Relaxed surfaces of AlFeNi6 (P4/mmm)

Miller indices refer to the conventional cell with roughly a = 3.5 Å, c = 7.1 Å. A slab's termination, or an adsorbate's site, needn't be the most stable one. Unless it was free, the lattice is the bulk crystal's, which may come from another functional.

A (112) slab (4 Al, 4 Fe and 24 Ni atoms, net moment 23.3 μB), relaxed in RPBE:
32
Lattice="5.0802 0 0 0 8.7834 0 0 0 20.3851" pbc="T T F"
Ni 0 1.44 7.121
Fe 2.54 1.449 7.133
Ni 1.277 3.637 7.133
Ni 3.804 3.637 7.133
Al 0 5.84 7.053
Ni 2.54 5.842 7.147
Ni 1.269 8.052 7.13
Ni 3.811 8.052 7.13
Ni 1.274 2.158 9.144
Ni 3.806 2.158 9.144
Fe 0 8.77 9.124
Ni 0 4.387 9.165
Al 2.54 4.374 9.17
Ni 1.264 6.589 9.181
Ni 3.816 6.589 9.181
Ni 2.54 8.767 9.154
Ni 1.276 0.693 11.204
Ni 3.804 0.693 11.204
Al 0 2.909 11.215
Ni 2.54 2.896 11.22
Ni 1.266 5.125 11.241
Ni 3.814 5.125 11.241
Ni 0 7.299 11.231
Fe 2.54 7.296 11.261
Ni 0 1.441 13.238
Al 2.54 1.443 13.332
Ni 1.263 3.646 13.252
Ni 3.817 3.646 13.252
Fe 0 5.834 13.253
Ni 2.54 5.842 13.264
Ni 1.271 8.014 13.255
Ni 3.809 8.014 13.255

A (112) slab with H added as an adsorbate (4 Al, 4 Fe, 1 H and 24 Ni atoms, net moment 22.7 μB), relaxed in RPBE with the first 16 atoms held:
33
Lattice="5.0802 0 0 0 8.7834 0 0 0 20.3851" pbc="T T F"
Al 0 5.84 5.803
Ni 0 1.44 5.871
Fe 2.54 1.449 5.883
Ni 1.277 3.637 5.883
Ni 3.804 3.637 5.883
Ni 2.54 5.842 5.897
Ni 1.269 8.052 5.88
Ni 3.811 8.052 5.88
Ni 1.274 2.158 7.894
Ni 3.806 2.158 7.894
Ni 0 4.387 7.915
Al 2.54 4.374 7.92
Ni 1.264 6.589 7.931
Ni 3.816 6.589 7.931
Fe 0 8.77 7.874
Ni 2.54 8.767 7.904
Ni 1.272 0.693 9.953
Ni 3.808 0.693 9.953
Al 0 2.906 9.979
Ni 2.54 2.904 9.971
Ni 1.266 5.121 9.991
Ni 3.814 5.121 9.991
Ni 0 7.297 9.975
Fe 2.54 7.295 10.008
Ni 0 1.447 12.03
Ni 1.258 3.636 12.033
Ni 3.822 3.636 12.033
Fe 0 5.849 11.994
Ni 2.54 5.829 11.999
Ni 1.27 8.007 11.993
Ni 3.81 8.007 11.993
Al 2.54 1.44 12.06
H 0 2.911 12.95

A (112) slab with H added as an adsorbate (4 Al, 4 Fe, 1 H and 24 Ni atoms, net moment 22.7 μB), relaxed in RPBE with the first 16 atoms held:
33
Lattice="5.0802 0 0 0 8.7834 0 0 0 20.3851" pbc="T T F"
Al 0 5.84 5.803
Ni 0 1.44 5.871
Fe 2.54 1.449 5.883
Ni 1.277 3.637 5.883
Ni 3.804 3.637 5.883
Ni 2.54 5.842 5.897
Ni 1.269 8.052 5.88
Ni 3.811 8.052 5.88
Ni 1.274 2.158 7.894
Ni 3.806 2.158 7.894
Ni 0 4.387 7.915
Al 2.54 4.374 7.92
Ni 1.264 6.589 7.931
Ni 3.816 6.589 7.931
Fe 0 8.77 7.874
Ni 2.54 8.767 7.904
Ni 1.274 0.691 9.953
Ni 3.806 0.691 9.953
Al 0 2.909 9.971
Ni 2.54 2.901 9.985
Ni 1.27 5.123 9.985
Ni 3.811 5.123 9.985
Ni 0 7.292 9.985
Fe 2.54 7.295 10.01
Ni 0 1.42 11.989
Ni 1.269 3.633 12.023
Ni 3.811 3.633 12.023
Fe 0 5.832 12.018
Ni 2.54 5.851 12.001
Ni 1.271 8.006 12.003
Ni 3.809 8.006 12.003
Al 2.54 1.441 12.081
H 0 4.177 12.99

A (112) slab with OH added as an adsorbate (4 Al, 4 Fe, 1 H, 24 Ni and 1 O atoms, net moment 23 μB), relaxed in RPBE with the first 16 atoms held:
34
Lattice="5.0802 0 0 0 8.7834 0 0 0 20.3851" pbc="T T F"
Al 0 5.84 5.803
Ni 0 1.44 5.871
Fe 2.54 1.449 5.883
Ni 1.277 3.637 5.883
Ni 3.804 3.637 5.883
Ni 2.54 5.842 5.897
Ni 1.269 8.052 5.88
Ni 3.811 8.052 5.88
Ni 1.274 2.158 7.894
Ni 3.806 2.158 7.894
Ni 0 4.387 7.915
Al 2.54 4.374 7.92
Ni 1.264 6.589 7.931
Ni 3.816 6.589 7.931
Fe 0 8.77 7.874
Ni 2.54 8.767 7.904
Ni 1.276 0.688 9.942
Ni 3.805 0.688 9.942
Al 0 2.909 9.974
Ni 2.54 2.907 10.013
Ni 1.262 5.12 9.994
Ni 3.818 5.12 9.994
Ni 0 7.289 9.981
Fe 2.54 7.291 9.991
Ni 0 1.38 11.972
Ni 1.292 3.592 12.044
Ni 3.788 3.592 12.043
Ni 2.54 5.878 11.967
Ni 1.276 8.012 11.997
Ni 3.804 8.012 11.997
Al 2.54 1.421 12.065
Fe 0 5.885 12.074
O 0 4.343 13.388
H 5.079 4.215 14.348

A (112) slab with OH added as an adsorbate (4 Al, 4 Fe, 1 H, 24 Ni and 1 O atoms, net moment 23.2 μB), relaxed in RPBE with the first 16 atoms held:
34
Lattice="5.0802 0 0 0 8.7834 0 0 0 20.3851" pbc="T T F"
Al 0 5.84 5.803
Ni 0 1.44 5.871
Fe 2.54 1.449 5.883
Ni 1.277 3.637 5.883
Ni 3.804 3.637 5.883
Ni 2.54 5.842 5.897
Ni 1.269 8.052 5.88
Ni 3.811 8.052 5.88
Ni 1.274 2.158 7.894
Ni 3.806 2.158 7.894
Ni 0 4.387 7.915
Al 2.54 4.374 7.92
Ni 1.264 6.589 7.931
Ni 3.816 6.589 7.931
Fe 0 8.77 7.874
Ni 2.54 8.767 7.904
Ni 1.289 0.699 9.972
Ni 3.821 0.705 9.973
Al 0.009 2.904 9.973
Ni 2.533 2.881 10
Ni 1.258 5.109 10.004
Ni 3.809 5.127 9.975
Ni 0 7.3 9.962
Fe 2.54 7.298 9.992
Ni 5.007 1.424 12.017
Ni 3.802 3.69 11.962
Ni 2.542 5.854 12.005
Fe 5.062 5.851 11.997
Ni 1.261 7.972 11.967
Ni 3.802 7.993 11.989
Al 2.571 1.394 12.14
Ni 1.23 3.728 12.051
O 1.372 2.098 13.399
H 1.29 2.096 14.365

A (112) slab with OH added as an adsorbate (4 Al, 4 Fe, 1 H, 24 Ni and 1 O atoms, net moment 23.3 μB), relaxed in RPBE with the first 16 atoms held:
34
Lattice="5.0802 0 0 0 8.7834 0 0 0 20.3851" pbc="T T F"
Al 0 5.84 5.803
Ni 0 1.44 5.871
Fe 2.54 1.449 5.883
Ni 1.277 3.637 5.883
Ni 3.804 3.637 5.883
Ni 2.54 5.842 5.897
Ni 1.269 8.052 5.88
Ni 3.811 8.052 5.88
Ni 1.274 2.158 7.894
Ni 3.806 2.158 7.894
Ni 0 4.387 7.915
Al 2.54 4.374 7.92
Ni 1.264 6.589 7.931
Ni 3.816 6.589 7.931
Fe 0 8.77 7.874
Ni 2.54 8.767 7.904
Ni 1.291 0.699 9.986
Ni 3.815 0.712 9.994
Ni 2.533 2.882 9.992
Al 5.079 2.891 9.967
Ni 1.26 5.123 9.98
Ni 3.812 5.124 9.975
Fe 2.54 7.298 9.991
Ni 5.076 7.301 9.958
Ni 5.034 1.425 12.049
Ni 1.231 3.717 11.97
Ni 3.805 3.669 11.977
Ni 2.542 5.835 12.003
Fe 5.061 5.839 11.994
Ni 1.256 7.949 11.958
Ni 3.795 7.989 11.977
Al 2.574 1.443 12.197
O 1.355 1.588 13.591
H 1.319 2.315 14.236
